Relaxed structures: LaCoAl4

In LaCoAl4, every La atom was replaced by Y, Ce, Gd or Lu. Each began in the structure of LaCoAl4, and the atoms and the lattice relaxed within its symmetry.

LaCoAl4 (Cmcm), relaxed in PBEsol (VASP):
{"group": "Cmcm", "cell": {"a": 4.107, "b": 15.9, "c": 6.608}, "sites": [["Al", "4a", 0, 0, 0], ["Al", "4c", 0, 0.4185, 0.25], ["Al", "8f", 0, 0.1934, 0.5553], ["Co", "4c", 0, 0.2741, 0.25], ["La", "4c", 0, 0.3836, 0.75]]}

LaCoAl4 (Cmcm), relaxed in vdW-DF3-opt2 (Quantum ESPRESSO):
{"group": "Cmcm", "cell": {"a": 4.13, "b": 16.022, "c": 6.649}, "sites": [["Al", "4a", 0, 0, 0], ["Al", "4c", 0, 0.4181, 0.25], ["Al", "8f", 0, 0.1939, 0.5552], ["Co", "4c", 0, 0.2743, 0.25], ["La", "4c", 0, 0.384, 0.75]]}

YCoAl4 (Cmcm), relaxed in vdW-DF3-opt2 (Quantum ESPRESSO):
{"group": "Cmcm", "cell": {"a": 4.047, "b": 15.523, "c": 6.515}, "sites": [["Al", "4a", 0, 0, 0], ["Al", "4c", 0, 0.4222, 0.25], ["Al", "8f", 0, 0.1905, 0.5521], ["Co", "4c", 0, 0.2748, 0.25], ["Y", "4c", 0, 0.3809, 0.75]]}

LuCoAl4 (Cmcm), held on the lattice of LaCoAl4, relaxed in PBEsol (VASP):
{"group": "Cmcm", "cell": {"a": 4.107, "b": 15.9, "c": 6.608}, "sites": [["Al", "4a", 0, 0, 0], ["Al", "4c", 0, 0.422, 0.25], ["Al", "8f", 0, 0.1918, 0.552], ["Co", "4c", 0, 0.2749, 0.25], ["Lu", "4c", 0, 0.3783, 0.75]]}
